Relaxed structures: Lu5Ga3O

One point defect at a time was put into Lu5Ga3O: Ga vacancy (14-fold site); Ga vacancy (9-fold site); Lu vacancy (4-fold site). The perfect cell has 36 atoms. Its lattice was held, and the atoms relaxed.

Lu5Ga3O (Fmmm), relaxed in r2SCAN:
{"group": "Fmmm", "cell": {"a": 10.558, "b": 10.558, "c": 13.723}, "sites": [["Ga", "8f", 0.25, 0.25, 0.25], ["Ga", "8g", 0.1263, 0, 0], ["Ga", "8h", 0, 0.1263, 0.5], ["Lu", "8e", 0.25, 0.25, 0], ["Lu", "16m", 0, 0.1592, 0.1493], ["Lu", "16n", 0.1592, 0, 0.3507], ["O", "8i", 0, 0, 0.2501]]}

Lu5Ga3O (Fmmm), relaxed in PBEsol:
{"group": "Fmmm", "cell": {"a": 10.493, "b": 10.493, "c": 13.551}, "sites": [["Ga", "8f", 0.25, 0.25, 0.25], ["Ga", "8g", 0.1265, 0, 0], ["Ga", "8h", 0, 0.1266, 0.5], ["Lu", "8e", 0.25, 0.25, 0], ["Lu", "16m", 0, 0.1598, 0.1498], ["Lu", "16n", 0.1599, 0, 0.3503], ["O", "8i", 0, 0, 0.2501]]}

Lu5Ga3O (Fmmm), relaxed in r2SCAN+rVV10:
{"group": "Fmmm", "cell": {"a": 10.513, "b": 10.513, "c": 13.66}, "sites": [["Ga", "8f", 0.25, 0.25, 0.25], ["Ga", "8g", 0.1262, 0, 0], ["Ga", "8h", 0, 0.1262, 0.5], ["Lu", "8e", 0.25, 0.25, 0], ["Lu", "16m", 0, 0.1597, 0.1493], ["Lu", "16n", 0.1597, 0, 0.3507], ["O", "8i", 0, 0, 0.2501]]}

A neutral Ga vacancy (14-fold site) in Lu5Ga3O (Fmmm), 36-atom cell, relaxed in r2SCAN:
{"group": "C222", "cell": {"a": 10.558, "b": 13.723, "c": 10.558}, "sites": [["Ga", "2b", 0, 0.5, 0], ["Ga", "2c", 0, 0.5, 0.5], ["Ga", "2d", 0, 0, 0.5], ["Ga", "4k", 0.25, 0.25, 0.1217], ["Ga", "4k", 0.25, 0.25, 0.3801], ["Ga", "8l", 0.1216, 0.2502, 0.7513], ["Lu", "4g", 0, 0.2597, 0], ["Lu", "4h", 0, 0.2583, 0.5], ["Lu", "8l", 0.0907, 0.1056, 0.259], ["Lu", "8l", 0.0939, 0.4013, 0.2499], ["Lu", "8l", 0.2454, 0.1007, 0.5929], ["Lu", "8l", 0.2478, 0.3968, 0.9086], ["O", "8l", 0.2433, 0.0003, 0.2458]]}

A neutral Ga vacancy (14-fold site) in Lu5Ga3O (Fmmm), 36-atom cell, relaxed in PBEsol:
{"group": "C222", "cell": {"a": 10.493, "b": 13.551, "c": 10.493}, "sites": [["Ga", "2b", 0, 0.5, 0], ["Ga", "2c", 0, 0.5, 0.5], ["Ga", "2d", 0, 0, 0.5], ["Ga", "4k", 0.25, 0.25, 0.1227], ["Ga", "4k", 0.25, 0.25, 0.38], ["Ga", "8l", 0.1219, 0.2502, 0.7513], ["Lu", "4g", 0, 0.2609, 0], ["Lu", "4h", 0, 0.2575, 0.5], ["Lu", "8l", 0.0899, 0.105, 0.2584], ["Lu", "8l", 0.0929, 0.4019, 0.2503], ["Lu", "8l", 0.2458, 0.1002, 0.5922], ["Lu", "8l", 0.2484, 0.3973, 0.9096], ["O", "8l", 0.2434, 0.0003, 0.2456]]}

A neutral Ga vacancy (14-fold site) in Lu5Ga3O (Fmmm), 36-atom cell, relaxed in r2SCAN+rVV10:
{"group": "C222", "cell": {"a": 10.513, "b": 13.66, "c": 10.513}, "sites": [["Ga", "2b", 0, 0.5, 0], ["Ga", "2c", 0, 0.5, 0.5], ["Ga", "2d", 0, 0, 0.5], ["Ga", "4k", 0.25, 0.25, 0.122], ["Ga", "4k", 0.25, 0.25, 0.3799], ["Ga", "8l", 0.1219, 0.2504, 0.7513], ["Lu", "4g", 0, 0.2603, 0], ["Lu", "4h", 0, 0.258, 0.5], ["Lu", "8l", 0.09, 0.1056, 0.2583], ["Lu", "8l", 0.0936, 0.4015, 0.25], ["Lu", "8l", 0.2456, 0.1006, 0.5925], ["Lu", "8l", 0.2487, 0.3969, 0.9093], ["O", "8l", 0.243, 0.0003, 0.2456]]}

A neutral Ga vacancy (9-fold site) in Lu5Ga3O (Fmmm), 36-atom cell, relaxed in r2SCAN:
{"group": "Amm2", "cell": {"a": 10.558, "b": 13.723, "c": 10.558}, "sites": [["Ga", "2a", 0, 0, 0.122], ["Ga", "2a", 0, 0, 0.3771], ["Ga", "2b", 0.5, 0, 0.8768], ["Ga", "4c", 0.1288, 0, 0.752], ["Ga", "4c", 0.374, 0, 0.2507], ["Ga", "8f", 0.2524, 0.2466, 0.5], ["Lu", "4c", 0.2508, 0, 0.4976], ["Lu", "4c", 0.2539, 0, 0.9996], ["Lu", "4d", 0, 0.1477, 0.5928], ["Lu", "4d", 0, 0.15, 0.9104], ["Lu", "4e", 0.5, 0.1505, 0.4025], ["Lu", "4e", 0.5, 0.1517, 0.09], ["Lu", "8f", 0.1592, 0.1489, 0.2484], ["Lu", "8f", 0.3401, 0.1474, 0.7537], ["O", "4d", 0, 0.2499, 0.7508], ["O", "4e", 0.5, 0.2462, 0.7497]]}

A neutral Ga vacancy (9-fold site) in Lu5Ga3O (Fmmm), 36-atom cell, relaxed in PBEsol:
{"group": "Amm2", "cell": {"a": 10.493, "b": 13.551, "c": 10.493}, "sites": [["Ga", "2a", 0, 0, 0.1217], ["Ga", "2a", 0, 0, 0.377], ["Ga", "2b", 0.5, 0, 0.8749], ["Ga", "4c", 0.1281, 0, 0.7524], ["Ga", "4c", 0.374, 0, 0.2504], ["Ga", "8f", 0.2523, 0.2466, 0.5001], ["Lu", "4c", 0.2507, 0, 0.498], ["Lu", "4c", 0.2537, 0, 0.9993], ["Lu", "4d", 0, 0.1481, 0.5925], ["Lu", "4d", 0, 0.1508, 0.9115], ["Lu", "4e", 0.5, 0.1511, 0.4038], ["Lu", "4e", 0.5, 0.1523, 0.0894], ["Lu", "8f", 0.1598, 0.1492, 0.2484], ["Lu", "8f", 0.3389, 0.1481, 0.7532], ["O", "4d", 0, 0.25, 0.251], ["O", "4e", 0.5, 0.2462, 0.7496]]}

A neutral Ga vacancy (9-fold site) in Lu5Ga3O (Fmmm), 36-atom cell, relaxed in r2SCAN+rVV10:
{"group": "Amm2", "cell": {"a": 10.513, "b": 13.66, "c": 10.513}, "sites": [["Ga", "2a", 0, 0, 0.1221], ["Ga", "2a", 0, 0, 0.377], ["Ga", "2b", 0.5, 0, 0.8767], ["Ga", "4c", 0.1285, 0, 0.7519], ["Ga", "4c", 0.374, 0, 0.2507], ["Ga", "8f", 0.2523, 0.2468, 0.5], ["Lu", "4c", 0.2512, 0, 0.4979], ["Lu", "4c", 0.2538, 0, 0.9995], ["Lu", "4d", 0, 0.1478, 0.5922], ["Lu", "4d", 0, 0.15, 0.9109], ["Lu", "4e", 0.5, 0.1505, 0.4032], ["Lu", "4e", 0.5, 0.1517, 0.0896], ["Lu", "8f", 0.1597, 0.1489, 0.2485], ["Lu", "8f", 0.3397, 0.1474, 0.7534], ["O", "4d", 0, 0.2499, 0.7508], ["O", "4e", 0.5, 0.2462, 0.7497]]}

A neutral Lu vacancy (4-fold site) in Lu5Ga3O (Fmmm), 36-atom cell, relaxed in r2SCAN:
{"group": "C2/m", "cell": {"a": 10.558, "b": 13.723, "c": 10.558, "beta": 90.0}, "sites": [["Ga", "4g", 0, 0.2625, 0], ["Ga", "4h", 0, 0.2508, 0.5], ["Ga", "4i", 0.1241, 0, 0.2559], ["Ga", "4i", 0.1245, 0.5, 0.7522], ["Ga", "4i", 0.2459, 0.5, 0.1243], ["Ga", "4i", 0.2466, 0, 0.6235], ["Lu", "2b", 0, 0.5, 0], ["Lu", "2c", 0, 0, 0.5], ["Lu", "2d", 0, 0.5, 0.5], ["Lu", "8j", 0.0896, 0.148, 0.7615], ["Lu", "8j", 0.0916, 0.35, 0.2494], ["Lu", "8j", 0.2408, 0.1465, 0.0886], ["Lu", "8j", 0.2485, 0.3482, 0.5928], ["O", "8j", 0.2485, 0.25, 0.754]]}

A neutral Lu vacancy (4-fold site) in Lu5Ga3O (Fmmm), 36-atom cell, relaxed in PBEsol:
{"group": "C2/m", "cell": {"a": 10.493, "b": 13.551, "c": 10.493, "beta": 90.0}, "sites": [["Ga", "4g", 0, 0.2632, 0], ["Ga", "4h", 0, 0.2504, 0.5], ["Ga", "4i", 0.1237, 0, 0.2561], ["Ga", "4i", 0.1242, 0.5, 0.7527], ["Ga", "4i", 0.2455, 0.5, 0.1244], ["Ga", "4i", 0.2463, 0, 0.6231], ["Lu", "2b", 0, 0.5, 0], ["Lu", "2c", 0, 0, 0.5], ["Lu", "2d", 0, 0.5, 0.5], ["Lu", "8j", 0.089, 0.1486, 0.7618], ["Lu", "8j", 0.0909, 0.3496, 0.2504], ["Lu", "8j", 0.24, 0.147, 0.0879], ["Lu", "8j", 0.2479, 0.3478, 0.5921], ["O", "8j", 0.2485, 0.2501, 0.7543]]}

A neutral Lu vacancy (4-fold site) in Lu5Ga3O (Fmmm), 36-atom cell, relaxed in r2SCAN+rVV10:
{"group": "C2/m", "cell": {"a": 10.513, "b": 13.66, "c": 10.513, "beta": 90.0}, "sites": [["Ga", "4g", 0, 0.2627, 0], ["Ga", "4h", 0, 0.2507, 0.5], ["Ga", "4i", 0.1239, 0, 0.2555], ["Ga", "4i", 0.1246, 0.5, 0.7522], ["Ga", "4i", 0.2463, 0.5, 0.1242], ["Ga", "4i", 0.2466, 0, 0.6235], ["Lu", "2b", 0, 0.5, 0], ["Lu", "2c", 0, 0, 0.5], ["Lu", "2d", 0, 0.5, 0.5], ["Lu", "8j", 0.089, 0.148, 0.7616], ["Lu", "8j", 0.0912, 0.3501, 0.2496], ["Lu", "8j", 0.2405, 0.1465, 0.0881], ["Lu", "8j", 0.2486, 0.3483, 0.5923], ["O", "8j", 0.2485, 0.25, 0.754]]}
